Relaxed surfaces of Fe2GaSi (P4/mmm)

Miller indices refer to the conventional cell with roughly a = 2.8 Å, c = 5.7 Å. A slab's termination, or an adsorbate's site, needn't be the most stable one. Unless it was free, the lattice is the bulk crystal's, which may come from another functional.

A (102) slab (10 Fe, 5 Ga and 5 Si atoms, net moment 9.8 μB), relaxed in RPBE:
20
Lattice="2.8197 0 0 0 8.0828 0 0 0 22.3723" pbc="T T F"
Ga 1.41 4.937 6.678
Fe 0 2.847 7.011
Si 1.41 0.884 7.154
Fe 0 6.978 7.31
Fe 0 1.029 9.095
Ga 1.41 3.163 9.094
Fe 0 5.297 9.127
Si 1.41 7.237 9.287
Ga 1.41 1.197 11.186
Fe 0 3.344 11.193
Si 1.41 5.239 11.186
Fe 0 7.133 11.179
Si 1.41 3.24 13.086
Fe 0 5.18 13.245
Fe 0 1.365 13.277
Ga 1.41 7.314 13.278
Fe 0 3.499 15.062
Si 1.41 1.51 15.218
Fe 0 7.63 15.361
Ga 1.41 5.54 15.694

A (102) slab with H added as an adsorbate (30 Fe, 15 Ga, 1 H and 15 Si atoms, net moment 27.3 μB), relaxed in RPBE with the first 36 atoms held:
61
Lattice="8.4591 0 0 -2.8197 8.0828 0 0 0 22.3723" pbc="T T F"
Ga -1.41 4.937 5.428
Ga 1.41 4.937 5.428
Ga 4.23 4.937 5.428
Fe 0 2.847 5.761
Fe 2.82 2.847 5.761
Fe 5.639 2.847 5.761
Si 1.41 0.884 5.904
Si 4.23 0.884 5.904
Si 7.049 0.884 5.904
Fe 0 6.978 6.06
Fe 2.82 6.978 6.06
Fe 5.639 6.978 6.06
Fe 0 1.029 7.845
Fe 2.82 1.029 7.845
Fe 5.639 1.029 7.845
Ga 1.41 3.163 7.844
Ga 4.23 3.163 7.844
Ga 7.049 3.163 7.844
Fe 0 5.297 7.877
Fe 2.82 5.297 7.877
Fe 5.639 5.297 7.877
Si -1.41 7.237 8.037
Si 1.41 7.237 8.037
Si 4.23 7.237 8.037
Ga 1.41 1.197 9.936
Ga 4.23 1.197 9.936
Ga 7.049 1.197 9.936
Fe 0 3.344 9.943
Fe 2.82 3.344 9.943
Fe 5.639 3.344 9.943
Si -1.41 5.239 9.936
Si 1.41 5.239 9.936
Si 4.23 5.239 9.936
Fe 0 7.133 9.929
Fe 2.82 7.133 9.929
Fe 5.639 7.133 9.929
Si 4.23 3.239 11.829
Si 7.044 3.215 11.838
Si 1.417 3.255 11.844
Fe 0.011 1.368 12.043
Fe 2.815 1.366 12.036
Fe 5.634 1.361 11.996
Fe -0.03 5.165 12.021
Fe 2.825 5.192 11.976
Fe 5.664 5.169 12.012
Ga -1.411 7.318 12.005
Ga 1.397 7.313 12.044
Ga 4.245 7.319 12.049
Fe -0.019 3.484 13.823
Fe 2.865 3.501 13.815
Fe 5.618 3.476 13.822
Si 4.275 1.436 13.986
Si 6.989 1.448 13.98
Si 1.428 1.55 13.982
Fe -0.074 7.633 14.129
Fe 2.816 7.574 14.082
Fe 5.716 7.655 14.134
Ga 1.42 5.547 14.41
Ga 4.232 5.577 14.431
Ga -1.421 5.517 14.486
H 2.814 7.606 15.604

A (102) slab with H added as an adsorbate (30 Fe, 15 Ga, 1 H and 15 Si atoms, net moment 26.2 μB), relaxed in RPBE with the first 36 atoms held:
61
Lattice="8.4591 0 0 -2.8197 8.0828 0 0 0 22.3723" pbc="T T F"
Ga -1.41 4.937 5.428
Ga 1.41 4.937 5.428
Ga 4.23 4.937 5.428
Fe 0 2.847 5.761
Fe 2.82 2.847 5.761
Fe 5.639 2.847 5.761
Si 1.41 0.884 5.904
Si 4.23 0.884 5.904
Si 7.049 0.884 5.904
Fe 0 6.978 6.06
Fe 2.82 6.978 6.06
Fe 5.639 6.978 6.06
Fe 0 1.029 7.845
Fe 2.82 1.029 7.845
Fe 5.639 1.029 7.845
Ga 1.41 3.163 7.844
Ga 4.23 3.163 7.844
Ga 7.049 3.163 7.844
Fe 0 5.297 7.877
Fe 2.82 5.297 7.877
Fe 5.639 5.297 7.877
Si -1.41 7.237 8.037
Si 1.41 7.237 8.037
Si 4.23 7.237 8.037
Ga 1.41 1.197 9.936
Ga 4.23 1.197 9.936
Ga 7.049 1.197 9.936
Fe 0 3.344 9.943
Fe 2.82 3.344 9.943
Fe 5.639 3.344 9.943
Si -1.41 5.239 9.936
Si 1.41 5.239 9.936
Si 4.23 5.239 9.936
Fe 0 7.133 9.929
Fe 2.82 7.133 9.929
Fe 5.639 7.133 9.929
Si 7.073 3.259 11.844
Si 1.421 3.283 11.914
Si 4.196 3.272 11.865
Fe -0.016 5.183 11.902
Fe 2.83 5.2 11.89
Fe 2.818 1.342 11.998
Fe 5.638 1.361 12
Fe 5.644 5.172 12.022
Ga -1.384 7.294 12.038
Ga 1.409 7.285 11.979
Ga 4.207 7.3 12.039
Fe 0.006 1.352 12.053
Fe 5.676 3.437 13.813
Si 4.253 1.46 13.924
Fe -0.077 3.266 13.896
Fe 2.871 3.323 13.874
Si 6.965 1.346 13.992
Si 1.487 1.385 13.982
Fe 0.124 7.525 14.128
Fe 2.688 7.52 14.12
Fe 5.647 7.543 14.101
Ga 1.4 5.264 14.177
Ga -1.369 5.46 14.384
Ga 4.192 5.451 14.373
H 1.413 7.174 15.226

A (102) slab (30 Fe, 15 Ga and 15 Si atoms, net moment 27.6 μB), relaxed in RPBE with the first 36 atoms held:
60
Lattice="8.4591 0 0 -2.8197 8.0828 0 0 0 22.3723" pbc="T T F"
Ga -1.41 4.937 5.428
Ga 1.41 4.937 5.428
Ga 4.23 4.937 5.428
Fe 0 2.847 5.761
Fe 2.82 2.847 5.761
Fe 5.639 2.847 5.761
Si 1.41 0.884 5.904
Si 4.23 0.884 5.904
Si 7.049 0.884 5.904
Fe 0 6.978 6.06
Fe 2.82 6.978 6.06
Fe 5.639 6.978 6.06
Fe 0 1.029 7.845
Fe 2.82 1.029 7.845
Fe 5.639 1.029 7.845
Ga 1.41 3.163 7.844
Ga 4.23 3.163 7.844
Ga 7.049 3.163 7.844
Fe 0 5.297 7.877
Fe 2.82 5.297 7.877
Fe 5.639 5.297 7.877
Si -1.41 7.237 8.037
Si 1.41 7.237 8.037
Si 4.23 7.237 8.037
Ga 1.41 1.197 9.936
Ga 4.23 1.197 9.936
Ga 7.049 1.197 9.936
Fe 0 3.344 9.943
Fe 2.82 3.344 9.943
Fe 5.639 3.344 9.943
Si -1.41 5.239 9.936
Si 1.41 5.239 9.936
Si 4.23 5.239 9.936
Fe 0 7.133 9.929
Fe 2.82 7.133 9.929
Fe 5.639 7.133 9.929
Si 1.412 3.287 11.886
Si 4.202 3.257 11.855
Si 7.075 3.254 11.856
Fe -0.017 5.184 11.907
Fe 2.836 5.19 11.9
Fe 0.008 1.35 12.023
Fe 2.813 1.353 12.028
Fe 5.637 1.366 12.028
Fe 5.641 5.159 12.026
Ga -1.405 7.291 12.006
Ga 1.411 7.285 12.008
Ga 4.225 7.299 12.011
Fe 5.638 3.421 13.824
Fe -0.016 3.362 13.867
Fe 2.838 3.359 13.872
Si 1.406 1.415 13.982
Si 4.233 1.413 13.981
Si 7.05 1.41 13.975
Fe 0.001 7.537 14.086
Fe 2.813 7.543 14.085
Fe 5.647 7.52 14.085
Ga 1.414 5.416 14.311
Ga -1.384 5.439 14.397
Ga 4.201 5.445 14.389

A (102) slab with S added as an adsorbate (30 Fe, 15 Ga, 1 S and 15 Si atoms, net moment 27.1 μB), relaxed in RPBE with the first 36 atoms held:
61
Lattice="8.4591 0 0 -2.8197 8.0828 0 0 0 22.3723" pbc="T T F"
Ga -1.41 4.937 5.428
Ga 1.41 4.937 5.428
Ga 4.23 4.937 5.428
Fe 0 2.847 5.761
Fe 2.82 2.847 5.761
Fe 5.639 2.847 5.761
Si 1.41 0.884 5.904
Si 4.23 0.884 5.904
Si 7.049 0.884 5.904
Fe 0 6.978 6.06
Fe 2.82 6.978 6.06
Fe 5.639 6.978 6.06
Fe 0 1.029 7.845
Fe 2.82 1.029 7.845
Fe 5.639 1.029 7.845
Ga 1.41 3.163 7.844
Ga 4.23 3.163 7.844
Ga 7.049 3.163 7.844
Fe 0 5.297 7.877
Fe 2.82 5.297 7.877
Fe 5.639 5.297 7.877
Si -1.41 7.237 8.037
Si 1.41 7.237 8.037
Si 4.23 7.237 8.037
Ga 1.41 1.197 9.936
Ga 4.23 1.197 9.936
Ga 7.049 1.197 9.936
Fe 0 3.344 9.943
Fe 2.82 3.344 9.943
Fe 5.639 3.344 9.943
Si -1.41 5.239 9.936
Si 1.41 5.239 9.936
Si 4.23 5.239 9.936
Fe 0 7.133 9.929
Fe 2.82 7.133 9.929
Fe 5.639 7.133 9.929
Si 1.401 3.209 11.848
Si 4.233 3.247 11.818
Si 7.055 3.234 11.822
Fe -0.006 1.343 12.027
Fe 2.817 1.351 12.004
Fe 5.647 1.355 11.993
Fe 0.039 5.172 12.022
Fe 2.78 5.177 12.004
Fe 5.644 5.203 11.964
Ga -1.378 7.314 12.062
Ga 1.412 7.321 12.081
Ga 4.196 7.312 12.059
Fe -0.064 3.44 13.799
Fe 2.853 3.468 13.773
Fe 5.668 3.542 13.772
Si 4.26 1.597 13.882
Si 1.414 1.515 13.95
Si 7.019 1.492 13.97
Fe 5.635 7.634 14.107
Fe 0.047 7.734 14.212
Fe 2.768 7.723 14.198
Ga 4.211 5.549 14.38
Ga -1.394 5.565 14.398
Ga 1.399 5.221 14.611
S 1.415 7.126 15.903

A (102) slab with S added as an adsorbate (30 Fe, 15 Ga, 1 S and 15 Si atoms, net moment 26.1 μB), relaxed in RPBE with the first 36 atoms held:
61
Lattice="8.4591 0 0 -2.8197 8.0828 0 0 0 22.3723" pbc="T T F"
Ga -1.41 4.937 5.428
Ga 1.41 4.937 5.428
Ga 4.23 4.937 5.428
Fe 0 2.847 5.761
Fe 2.82 2.847 5.761
Fe 5.639 2.847 5.761
Si 1.41 0.884 5.904
Si 4.23 0.884 5.904
Si 7.049 0.884 5.904
Fe 0 6.978 6.06
Fe 2.82 6.978 6.06
Fe 5.639 6.978 6.06
Fe 0 1.029 7.845
Fe 2.82 1.029 7.845
Fe 5.639 1.029 7.845
Ga 1.41 3.163 7.844
Ga 4.23 3.163 7.844
Ga 7.049 3.163 7.844
Fe 0 5.297 7.877
Fe 2.82 5.297 7.877
Fe 5.639 5.297 7.877
Si -1.41 7.237 8.037
Si 1.41 7.237 8.037
Si 4.23 7.237 8.037
Ga 1.41 1.197 9.936
Ga 4.23 1.197 9.936
Ga 7.049 1.197 9.936
Fe 0 3.344 9.943
Fe 2.82 3.344 9.943
Fe 5.639 3.344 9.943
Si -1.41 5.239 9.936
Si 1.41 5.239 9.936
Si 4.23 5.239 9.936
Fe 0 7.133 9.929
Fe 2.82 7.133 9.929
Fe 5.639 7.133 9.929
Si 4.263 3.254 11.842
Si 1.375 3.279 11.861
Si 7.048 3.294 11.889
Fe 0.025 5.208 11.892
Fe 5.61 5.196 11.905
Fe 0.006 1.345 12.033
Fe 5.65 1.348 12.033
Fe 2.805 1.364 12.04
Fe 2.827 5.167 12.036
Ga -1.408 7.289 12.014
Ga 1.399 7.305 12.005
Ga 4.245 7.299 12.007
Fe 2.876 3.408 13.803
Fe -0.005 3.323 13.853
Fe 5.584 3.264 13.89
Si 4.197 1.33 13.97
Si 7.087 1.354 13.979
Si 1.42 1.498 13.963
Fe 0.001 7.424 14.094
Fe 5.648 7.43 14.094
Fe 2.828 7.478 14.083
Ga -1.429 5.289 14.166
Ga 1.38 5.374 14.376
Ga 4.269 5.398 14.411
S 1.421 0.104 15.687

A (102) slab (30 Fe, 15 Ga and 15 Si atoms, net moment 28.9 μB), relaxed in RPBE with the first 36 atoms held:
60
Lattice="8.4591 0 0 -2.8197 8.0828 0 0 0 22.3723" pbc="T T F"
Ga -1.41 4.937 5.428
Ga 1.41 4.937 5.428
Ga 4.23 4.937 5.428
Fe 0 2.847 5.761
Fe 2.82 2.847 5.761
Fe 5.639 2.847 5.761
Si 1.41 0.884 5.904
Si 4.23 0.884 5.904
Si 7.049 0.884 5.904
Fe 0 6.978 6.06
Fe 2.82 6.978 6.06
Fe 5.639 6.978 6.06
Fe 0 1.029 7.845
Fe 2.82 1.029 7.845
Fe 5.639 1.029 7.845
Ga 1.41 3.163 7.844
Ga 4.23 3.163 7.844
Ga 7.049 3.163 7.844
Fe 0 5.297 7.877
Fe 2.82 5.297 7.877
Fe 5.639 5.297 7.877
Si -1.41 7.237 8.037
Si 1.41 7.237 8.037
Si 4.23 7.237 8.037
Ga 1.41 1.197 9.936
Ga 4.23 1.197 9.936
Ga 7.049 1.197 9.936
Fe 0 3.344 9.943
Fe 2.82 3.344 9.943
Fe 5.639 3.344 9.943
Si -1.41 5.239 9.936
Si 1.41 5.239 9.936
Si 4.23 5.239 9.936
Fe 0 7.133 9.929
Fe 2.82 7.133 9.929
Fe 5.639 7.133 9.929
Si 1.41 3.239 11.839
Si 4.231 3.243 11.836
Si 7.049 3.239 11.835
Fe -0.001 1.363 12.026
Fe 2.824 1.363 12.026
Fe 5.636 1.363 12.024
Fe 0.002 5.178 12.002
Fe 2.816 5.178 11.997
Fe 5.642 5.183 11.986
Ga -1.409 7.316 12.031
Ga 1.411 7.312 12.028
Ga 4.229 7.313 12.032
Fe -0.007 3.498 13.813
Fe 2.825 3.498 13.811
Fe 5.645 3.501 13.811
Si 1.411 1.512 13.964
Si 4.234 1.512 13.97
Si 7.046 1.505 13.968
Fe 0.004 7.631 14.115
Fe 2.815 7.627 14.115
Fe 5.643 7.634 14.113
Ga -1.411 5.544 14.446
Ga 1.41 5.534 14.449
Ga 4.234 5.542 14.439

A (102) slab with C added as an adsorbate (1 C, 30 Fe, 15 Ga and 15 Si atoms, net moment 22.9 μB), relaxed in RPBE with the first 36 atoms held:
61
Lattice="8.4591 0 0 -2.8197 8.0828 0 0 0 22.3723" pbc="T T F"
Ga -1.41 4.937 5.428
Ga 1.41 4.937 5.428
Ga 4.23 4.937 5.428
Fe 0 2.847 5.761
Fe 2.82 2.847 5.761
Fe 5.639 2.847 5.761
Si 1.41 0.884 5.904
Si 4.23 0.884 5.904
Si 7.049 0.884 5.904
Fe 0 6.978 6.06
Fe 2.82 6.978 6.06
Fe 5.639 6.978 6.06
Fe 0 1.029 7.845
Fe 2.82 1.029 7.845
Fe 5.639 1.029 7.845
Ga 1.41 3.163 7.844
Ga 4.23 3.163 7.844
Ga 7.049 3.163 7.844
Fe 0 5.297 7.877
Fe 2.82 5.297 7.877
Fe 5.639 5.297 7.877
Si -1.41 7.237 8.037
Si 1.41 7.237 8.037
Si 4.23 7.237 8.037
Ga 1.41 1.197 9.936
Ga 4.23 1.197 9.936
Ga 7.049 1.197 9.936
Fe 0 3.344 9.943
Fe 2.82 3.344 9.943
Fe 5.639 3.344 9.943
Si -1.41 5.239 9.936
Si 1.41 5.239 9.936
Si 4.23 5.239 9.936
Fe 0 7.133 9.929
Fe 2.82 7.133 9.929
Fe 5.639 7.133 9.929
Si 1.373 3.264 11.861
Si 4.268 3.251 11.86
Si 7.048 3.285 11.89
Fe 0.02 5.195 11.9
Fe 5.62 5.194 11.902
Fe -0.003 1.35 12.028
Fe 5.648 1.349 12.019
Fe 2.815 1.368 12.037
Ga -1.407 7.293 11.998
Ga 1.413 7.296 12.001
Ga 4.225 7.29 12.002
Fe 2.823 5.145 12.054
Fe 2.84 3.407 13.841
Fe -0.001 3.317 13.891
Fe 5.606 3.297 13.887
Si 4.231 1.327 13.983
Si 7.055 1.319 13.985
Si 1.412 1.434 13.969
Fe -0.04 7.518 14.087
Fe 2.819 7.477 14.085
Fe 5.685 7.499 14.085
Ga -1.418 5.328 14.198
Ga 1.357 5.436 14.409
Ga 4.279 5.44 14.421
C -1.411 7.804 15.143

A (102) slab with C added as an adsorbate (1 C, 30 Fe, 15 Ga and 15 Si atoms, net moment 23.4 μB), relaxed in RPBE with the first 36 atoms held:
61
Lattice="8.4591 0 0 -2.8197 8.0828 0 0 0 22.3723" pbc="T T F"
Ga -1.41 4.937 5.428
Ga 1.41 4.937 5.428
Ga 4.23 4.937 5.428
Fe 0 2.847 5.761
Fe 2.82 2.847 5.761
Fe 5.639 2.847 5.761
Si 1.41 0.884 5.904
Si 4.23 0.884 5.904
Si 7.049 0.884 5.904
Fe 0 6.978 6.06
Fe 2.82 6.978 6.06
Fe 5.639 6.978 6.06
Fe 0 1.029 7.845
Fe 2.82 1.029 7.845
Fe 5.639 1.029 7.845
Ga 1.41 3.163 7.844
Ga 4.23 3.163 7.844
Ga 7.049 3.163 7.844
Fe 0 5.297 7.877
Fe 2.82 5.297 7.877
Fe 5.639 5.297 7.877
Si -1.41 7.237 8.037
Si 1.41 7.237 8.037
Si 4.23 7.237 8.037
Ga 1.41 1.197 9.936
Ga 4.23 1.197 9.936
Ga 7.049 1.197 9.936
Fe 0 3.344 9.943
Fe 2.82 3.344 9.943
Fe 5.639 3.344 9.943
Si -1.41 5.239 9.936
Si 1.41 5.239 9.936
Si 4.23 5.239 9.936
Fe 0 7.133 9.929
Fe 2.82 7.133 9.929
Fe 5.639 7.133 9.929
Si 7.071 3.261 11.847
Si 1.409 3.297 11.904
Si 4.207 3.263 11.85
Fe -0.009 5.196 11.906
Fe 2.83 5.195 11.902
Fe 0.008 1.356 12.036
Fe 2.811 1.362 12.039
Fe 5.637 1.355 12.011
Fe 5.639 5.178 12.035
Ga -1.398 7.288 12.016
Ga 1.412 7.303 11.992
Ga 4.216 7.303 12.01
Fe 5.643 3.446 13.821
Fe 0.022 3.307 13.942
Fe 2.789 3.313 13.942
Si 1.401 1.319 13.965
Si 4.257 1.447 13.965
Si 7.027 1.433 13.963
Fe 0.032 7.526 14.088
Fe 2.82 7.542 14.087
Fe 5.61 7.477 14.096
Ga 1.416 5.444 14.234
Ga -1.342 5.404 14.391
Ga 4.164 5.394 14.389
C 1.407 3.103 15.012

A (102) slab with O added as an adsorbate (30 Fe, 15 Ga, 1 O and 15 Si atoms, net moment 30.2 μB), relaxed in RPBE with the first 36 atoms held:
61
Lattice="8.4591 0 0 -2.8197 8.0828 0 0 0 22.3723" pbc="T T F"
Ga -1.41 4.937 5.428
Ga 1.41 4.937 5.428
Ga 4.23 4.937 5.428
Fe 0 2.847 5.761
Fe 2.82 2.847 5.761
Fe 5.639 2.847 5.761
Si 1.41 0.884 5.904
Si 4.23 0.884 5.904
Si 7.049 0.884 5.904
Fe 0 6.978 6.06
Fe 2.82 6.978 6.06
Fe 5.639 6.978 6.06
Fe 0 1.029 7.845
Fe 2.82 1.029 7.845
Fe 5.639 1.029 7.845
Ga 1.41 3.163 7.844
Ga 4.23 3.163 7.844
Ga 7.049 3.163 7.844
Fe 0 5.297 7.877
Fe 2.82 5.297 7.877
Fe 5.639 5.297 7.877
Si -1.41 7.237 8.037
Si 1.41 7.237 8.037
Si 4.23 7.237 8.037
Ga 1.41 1.197 9.936
Ga 4.23 1.197 9.936
Ga 7.049 1.197 9.936
Fe 0 3.344 9.943
Fe 2.82 3.344 9.943
Fe 5.639 3.344 9.943
Si -1.41 5.239 9.936
Si 1.41 5.239 9.936
Si 4.23 5.239 9.936
Fe 0 7.133 9.929
Fe 2.82 7.133 9.929
Fe 5.639 7.133 9.929
Si 4.238 3.239 11.817
Si 7.042 3.229 11.816
Si 1.41 3.272 11.814
Fe 5.639 1.353 12.028
Fe -0.02 5.21 11.974
Fe 2.825 5.22 11.979
Fe 5.651 5.192 12.009
Fe 0.014 1.36 12.059
Fe 2.808 1.369 12.062
Ga -1.409 7.346 12.109
Ga 1.394 7.331 12.062
Ga 4.243 7.33 12.069
Fe -0.041 3.555 13.747
Fe 5.63 3.521 13.793
Fe 2.875 3.561 13.754
Si 4.239 1.565 13.97
Si 7.041 1.566 13.968
Si 1.415 1.75 13.953
Fe 2.81 7.67 14.168
Fe 0.074 7.605 14.28
Fe 5.576 7.614 14.279
Ga -1.423 5.502 14.407
Ga 1.433 5.499 14.449
Ga 4.216 5.53 14.489
O 1.416 0.576 15.156

A (102) slab with O added as an adsorbate (30 Fe, 15 Ga, 1 O and 15 Si atoms, net moment 27.2 μB), relaxed in RPBE with the first 36 atoms held:
61
Lattice="8.4591 0 0 -2.8197 8.0828 0 0 0 22.3723" pbc="T T F"
Ga -1.41 4.937 5.428
Ga 1.41 4.937 5.428
Ga 4.23 4.937 5.428
Fe 0 2.847 5.761
Fe 2.82 2.847 5.761
Fe 5.639 2.847 5.761
Si 1.41 0.884 5.904
Si 4.23 0.884 5.904
Si 7.049 0.884 5.904
Fe 0 6.978 6.06
Fe 2.82 6.978 6.06
Fe 5.639 6.978 6.06
Fe 0 1.029 7.845
Fe 2.82 1.029 7.845
Fe 5.639 1.029 7.845
Ga 1.41 3.163 7.844
Ga 4.23 3.163 7.844
Ga 7.049 3.163 7.844
Fe 0 5.297 7.877
Fe 2.82 5.297 7.877
Fe 5.639 5.297 7.877
Si -1.41 7.237 8.037
Si 1.41 7.237 8.037
Si 4.23 7.237 8.037
Ga 1.41 1.197 9.936
Ga 4.23 1.197 9.936
Ga 7.049 1.197 9.936
Fe 0 3.344 9.943
Fe 2.82 3.344 9.943
Fe 5.639 3.344 9.943
Si -1.41 5.239 9.936
Si 1.41 5.239 9.936
Si 4.23 5.239 9.936
Fe 0 7.133 9.929
Fe 2.82 7.133 9.929
Fe 5.639 7.133 9.929
Si 1.381 3.261 11.865
Si 4.259 3.273 11.863
Si 7.047 3.301 11.873
Fe 0.025 5.185 11.907
Fe 5.622 5.197 11.912
Fe 2.822 1.382 12.022
Ga -1.392 7.307 11.979
Ga 1.398 7.308 11.967
Ga 4.222 7.283 12.004
Fe -0.023 1.382 12.067
Fe 5.658 1.38 12.063
Fe 2.807 5.164 12.052
Fe 2.825 3.413 13.837
Fe 0.008 3.403 13.919
Fe 5.628 3.429 13.921
Si 7.034 1.151 13.999
Si 1.428 1.388 13.981
Si 4.221 1.417 13.977
Fe 2.718 7.464 14.036
Fe 5.696 7.496 14.016
Fe 0.052 7.545 14.056
Ga -1.375 5.498 14.201
Ga 4.238 5.488 14.41
Ga 1.385 5.426 14.454
O 7.039 2.491 15.017
